Relaxed point defects in Ti8CN2 (C2/m)

Each is one defect in a periodic cell, named by the atoms that it adds and removes. Nearby atoms may have rearranged, and its site needn't be the most stable one. Unless it was free, the lattice is the bulk crystal's, which may come from another functional.

Hf in place of one Ti atom (C6HfN12Ti47), relaxed in r2SCAN:
66
Lattice="9.4513 0 0.0107 -4.6072 -3.5154 -9.0365 0.1185 7.0308 -9.0312" pbc="T T T"
Hf -0.858 3.516 -16.937
N 1.299 3.515 -16.932
Ti 3.284 3.516 -16.873
Ti -2.876 3.512 -14.711
Ti 1.226 3.514 -14.651
Ti -0.812 1.462 -14.618
Ti 3.909 2.045 -14.629
N -0.853 3.515 -14.632
C 4.892 3.516 -13.531
Ti 1.166 5.561 -12.455
N -3.523 0.002 -12.418
Ti -1.513 0.004 -12.367
Ti 3.864 0 -12.416
Ti 1.168 1.465 -12.448
Ti 5.883 2.045 -12.439
Ti -0.86 3.512 -12.415
N 1.203 3.513 -12.405
Ti 3.211 3.511 -12.355
Ti 5.891 4.986 -12.444
Ti -0.857 -1.458 -10.153
Ti 1.812 0.009 -10.213
N 3.82 0.002 -10.16
Ti 5.883 -0.003 -10.154
N -0.906 3.512 -10.164
Ti 1.156 3.518 -10.158
Ti 6.536 3.505 -10.207
Ti 3.846 -2.043 -10.125
Ti -0.869 1.468 -10.12
Ti 3.858 2.045 -10.115
Ti 3.868 4.975 -10.145
Ti -0.88 5.559 -10.129
C 0.125 0.002 -9.033
C 4.85 3.514 -9.026
Ti 5.802 -2.048 -7.929
Ti 1.134 -1.458 -7.944
Ti -1.563 -0.027 -7.852
Ti 3.805 0.001 -7.9
N 5.876 -0.004 -7.894
Ti 1.115 1.475 -7.938
Ti 5.841 2.041 -7.932
Ti -0.921 3.514 -7.906
N 1.15 3.519 -7.898
Ti 5.859 4.973 -7.937
Ti 1.077 5.563 -7.936
Ti 3.162 3.542 -7.845
Ti 1.749 0.004 -5.696
Ti 6.475 3.512 -5.689
Ti 3.79 -2.045 -5.598
Ti -0.932 -1.464 -5.587
N 3.758 0.003 -5.644
Ti 5.823 -0.001 -5.634
Ti -0.929 1.469 -5.614
Ti 3.797 2.048 -5.608
Ti 1.097 3.518 -5.639
N 8.484 3.514 -5.637
C 0.063 0.005 -4.515
C 4.788 3.509 -4.507
Ti 3.75 0.003 -3.39
N 5.816 0 -3.384
Ti 1.047 1.475 -3.427
Ti 5.781 2.046 -3.418
Ti 7.824 0.003 -3.327
Ti 1.672 0.001 -1.202
N 3.695 0.001 -1.175
Ti 5.772 0.001 -1.139
C 9.441 0 -0.004
